Relaxed structures from a DFT study of these cases:
- Os (P63/mmc)
- pseudomorphic Os on Ni(111)

They can include metastable forms and reference structures, such as a clean host or a free molecule. Learned potentials proposed many of the starting structures, and made any amorphous part.

Whole layers (Ni8Os, net moment 5.9 μB), relaxed in r2SCAN+rVV10 with the first 2 atoms held:
9
Lattice="2.4508 0 0 1.2254 2.1224 0 0 0 36" pbc="T T F"
Ni 1.225 0.708 2
Ni 2.451 1.415 4.001
Ni 2.451 0.001 6.001
Ni 1.225 0.709 8.007
Ni 2.451 1.417 10.007
Ni 2.451 0.003 12.006
Ni 1.225 0.711 14.006
Ni 2.451 1.42 16.029
Os 2.451 0.005 18.158

Whole layers (Ni8Os, net moment 6 μB), relaxed in r2SCAN+rVV10 with the first 2 atoms held:
9
Lattice="2.4508 0 0 1.2254 2.1224 0 0 0 36" pbc="T T F"
Ni 1.225 0.708 2
Ni 2.451 1.415 4.001
Ni 1.225 2.122 6.002
Ni 1.225 0.706 8.008
Ni 2.451 1.413 10.01
Ni 1.225 2.12 12.01
Ni 1.225 0.704 14.008
Ni 2.451 1.41 16.035
Os 1.225 0.702 18.169

Whole layers (Ni8Os, net moment 4.5 μB), relaxed in PBEsol with the first 2 atoms held:
9
Lattice="2.4489 0 0 1.2244 2.1208 0 0 0 35.9719" pbc="T T F"
Ni 1.224 0.707 1.998
Ni 2.449 1.414 3.998
Ni 1.224 2.119 5.993
Ni 1.224 0.704 7.994
Ni 2.449 1.409 9.994
Ni 1.225 2.115 11.993
Ni 1.225 0.7 13.992
Ni 2.449 1.406 16.02
Os 1.225 2.112 18.124

Whole layers (Ni8Os, net moment 4.5 μB), relaxed in rev-vdW-DF2 with the first 2 atoms held:
9
Lattice="2.473 0 0 1.2365 2.1416 0 0 0 36.3262" pbc="T T F"
Ni 1.236 0.714 2.018
Ni 2.473 1.428 4.037
Ni 1.237 2.141 6.052
Ni 1.237 0.712 8.073
Ni 2.473 1.425 10.093
Ni 1.237 2.138 12.112
Ni 1.237 0.709 14.131
Ni 2.473 1.422 16.178
Os 1.237 2.136 18.297

Whole layers (Ni8Os, net moment 5 μB), relaxed in RPBE with the first 2 atoms held:
9
Lattice="2.5128 0 0 1.2564 2.1761 0 0 0 36.9108" pbc="T T F"
Ni 1.256 0.725 2.051
Ni 2.513 1.451 4.102
Ni 1.256 2.175 6.149
Ni 1.256 0.723 8.202
Ni 2.513 1.446 10.255
Ni 1.257 2.17 12.306
Ni 1.257 0.718 14.358
Ni 2.513 1.442 16.44
Os 1.257 2.168 18.57

Whole layers (Ni8Os2, net moment 5.8 μB), relaxed in r2SCAN+rVV10 with the first 2 atoms held:
10
Lattice="2.4508 0 0 1.2254 2.1224 0 0 0 36" pbc="T T F"
Ni 1.225 0.708 2
Ni 2.451 1.415 4.001
Ni 1.225 2.122 6.002
Ni 1.225 0.706 8.01
Ni 2.451 1.412 10.011
Ni 1.225 2.119 12.013
Ni 1.225 0.703 14.012
Ni 2.451 1.41 16.034
Os 1.225 2.116 18.201
Os 1.225 0.701 20.461

Whole layers (Ni8Os2, net moment 5.8 μB), relaxed in r2SCAN+rVV10 with the first 2 atoms held:
10
Lattice="2.4508 0 0 1.2254 2.1224 0 0 0 36" pbc="T T F"
Ni 1.225 0.708 2
Ni 2.451 1.415 4.001
Ni 1.225 2.122 6.002
Ni 1.225 0.706 8.01
Ni 2.451 1.413 10.011
Ni 1.225 2.12 12.013
Ni 1.225 0.705 14.012
Ni 2.451 1.411 16.033
Os 1.225 2.118 18.201
Os 2.451 1.409 20.463

Whole layers (Ni8Os2, net moment 4.7 μB), relaxed in PBEsol with the first 2 atoms held:
10
Lattice="2.4489 0 0 1.2244 2.1208 0 0 0 35.9719" pbc="T T F"
Ni 1.224 0.707 1.998
Ni 2.449 1.414 3.998
Ni 1.224 2.12 5.993
Ni 1.224 0.706 7.993
Ni 2.449 1.413 9.993
Ni 1.224 2.12 11.992
Ni 1.224 0.706 13.988
Ni 2.449 1.413 16.014
Os 2.449 0 18.163
Os 2.449 1.412 20.425

Whole layers (Ni8Os2, net moment 4.8 μB), relaxed in rev-vdW-DF2 with the first 2 atoms held:
10
Lattice="2.473 0 0 1.2365 2.1416 0 0 0 36.3262" pbc="T T F"
Ni 1.236 0.714 2.018
Ni 2.473 1.428 4.037
Ni 0 0 6.052
Ni 1.236 0.714 8.072
Ni 2.473 1.427 10.092
Ni 1.236 2.141 12.111
Ni 1.237 0.713 14.128
Ni 2.473 1.427 16.173
Os 1.237 2.141 18.337
Os 2.473 1.426 20.607

Whole layers (Ni8Os2, net moment 5.1 μB), relaxed in RPBE with the first 2 atoms held:
10
Lattice="2.5128 0 0 1.2564 2.1761 0 0 0 36.9108" pbc="T T F"
Ni 1.256 0.725 2.051
Ni 2.513 1.451 4.102
Ni 2.513 0.001 6.148
Ni 1.256 0.727 8.202
Ni 2.512 1.453 10.253
Ni 2.512 0.003 12.305
Ni 1.256 0.729 14.353
Ni 2.512 1.455 16.431
Os 2.512 0.005 18.612
Os 2.512 1.456 20.872

Whole layers (Ni8Os3, net moment 6 μB), relaxed in r2SCAN+rVV10 with the first 2 atoms held:
11
Lattice="2.4508 0 0 1.2254 2.1224 0 0 0 36" pbc="T T F"
Ni 1.225 0.708 2
Ni 2.451 1.415 4.001
Ni 2.451 0.004 6.002
Ni 1.226 0.716 8.008
Ni 2.451 1.427 10.009
Ni 2.451 0.016 12.009
Ni 1.226 0.728 14.011
Ni 2.451 1.439 16.025
Os 2.451 0.027 18.195
Os 2.451 1.444 20.5
Os 2.451 0.03 22.789

Whole layers (Ni8Os3, net moment 5.8 μB), relaxed in r2SCAN+rVV10 with the first 2 atoms held:
11
Lattice="2.4508 0 0 1.2254 2.1224 0 0 0 36" pbc="T T F"
Ni 1.225 0.708 2
Ni 2.451 1.415 4.001
Ni 2.451 0.001 6.002
Ni 1.225 0.709 8.009
Ni 2.451 1.418 10.01
Ni 2.451 0.004 12.009
Ni 1.225 0.712 14.011
Ni 2.45 1.42 16.025
Os 2.45 0.005 18.195
Os 2.45 1.42 20.497
Os 1.225 0.713 22.799

Whole layers (Ni8Os3, net moment 4.6 μB), relaxed in PBEsol with the first 2 atoms held:
11
Lattice="2.4489 0 0 1.2244 2.1208 0 0 0 35.9719" pbc="T T F"
Ni 1.224 0.707 1.998
Ni 2.449 1.414 3.998
Ni 1.226 2.118 5.993
Ni 1.227 0.7 7.994
Ni 2.452 1.404 9.994
Ni 1.229 2.108 11.991
Ni 1.23 0.691 13.993
Ni 2.455 1.395 16.009
Os 1.231 2.099 18.167
Os 2.456 1.392 20.47
Os 1.231 0.685 22.774

Whole layers (Ni8Os3, net moment 4.7 μB), relaxed in rev-vdW-DF2 with the first 2 atoms held:
11
Lattice="2.473 0 0 1.2365 2.1416 0 0 0 36.3262" pbc="T T F"
Ni 1.236 0.714 2.018
Ni 2.473 1.428 4.037
Ni 0 0 6.052
Ni 1.236 0.713 8.072
Ni 2.473 1.427 10.092
Ni 1.236 2.141 12.11
Ni 1.236 0.714 14.132
Ni 2.473 1.428 16.166
Os 2.473 0 18.34
Os 2.473 1.428 20.648
Os 1.236 0.715 22.96

Whole layers (Ni8Os3, net moment 5.1 μB), relaxed in RPBE with the first 2 atoms held:
11
Lattice="2.5128 0 0 1.2564 2.1761 0 0 0 36.9108" pbc="T T F"
Ni 1.256 0.725 2.051
Ni 2.513 1.451 4.102
Ni 2.513 0.001 6.148
Ni 1.256 0.728 8.201
Ni 2.512 1.454 10.253
Ni 2.512 0.005 12.303
Ni 1.256 0.731 14.356
Ni 2.512 1.458 16.424
Os 2.512 0.007 18.618
Os 2.512 1.458 20.915
Os 1.255 0.733 23.216

Whole layers (Ni8Os, net moment 4.2 μB), relaxed in r2SCAN+rVV10 with the first 2 atoms held:
9
Lattice="2.4508 0 0 1.2254 2.1224 0 0 0 36" pbc="T T F"
Ni 1.225 0.708 2
Ni 2.451 1.415 4.001
Ni 0 0 6.002
Ni 1.225 0.707 8.008
Ni 2.451 1.414 10.008
Ni 1.225 2.122 12.007
Ni 1.225 0.707 14.027
Os 2.451 1.414 16.17
Ni 1.225 2.122 18.322

Whole layers (Ni8Os, net moment 5.8 μB), relaxed in r2SCAN+rVV10 with the first 2 atoms held:
9
Lattice="2.4508 0 0 1.2254 2.1224 0 0 0 36" pbc="T T F"
Ni 1.225 0.708 2
Ni 2.451 1.415 4.001
Ni 2.451 0.001 6.003
Ni 1.225 0.709 8.011
Ni 2.451 1.417 10.012
Ni 2.451 0.003 12.011
Ni 1.226 0.712 14.034
Os 2.451 1.419 16.18
Ni 1.225 0.712 18.329

Whole layers (Ni8Os, net moment 3.8 μB), relaxed in PBEsol with the first 2 atoms held:
9
Lattice="2.4489 0 0 1.2244 2.1208 0 0 0 35.9719" pbc="T T F"
Ni 1.224 0.707 1.998
Ni 2.449 1.414 3.998
Ni 0 0 5.993
Ni 1.224 0.707 7.993
Ni 2.449 1.414 9.993
Ni 2.449 0.001 11.991
Ni 1.224 0.708 14.018
Os 2.449 1.415 16.144
Ni 2.449 0.001 18.273

Whole layers (Ni8Os, net moment 3.8 μB), relaxed in rev-vdW-DF2 with the first 2 atoms held:
9
Lattice="2.473 0 0 1.2365 2.1416 0 0 0 36.3262" pbc="T T F"
Ni 1.236 0.714 2.018
Ni 2.473 1.428 4.037
Ni 0 0 6.052
Ni 1.236 0.714 8.072
Ni 2.473 1.428 10.092
Ni 0 0 12.11
Ni 1.236 0.714 14.155
Os 2.473 1.428 16.295
Ni 0 0 18.441

Whole layers (Ni8Os, net moment 4 μB), relaxed in RPBE with the first 2 atoms held:
9
Lattice="2.5128 0 0 1.2564 2.1761 0 0 0 36.9108" pbc="T T F"
Ni 1.256 0.725 2.051
Ni 2.513 1.451 4.102
Ni 0 0 6.148
Ni 1.256 0.725 8.201
Ni 2.513 1.45 10.252
Ni 1.256 2.176 12.302
Ni 1.256 0.725 14.379
Os 2.513 1.45 16.533
Ni 1.256 2.176 18.691
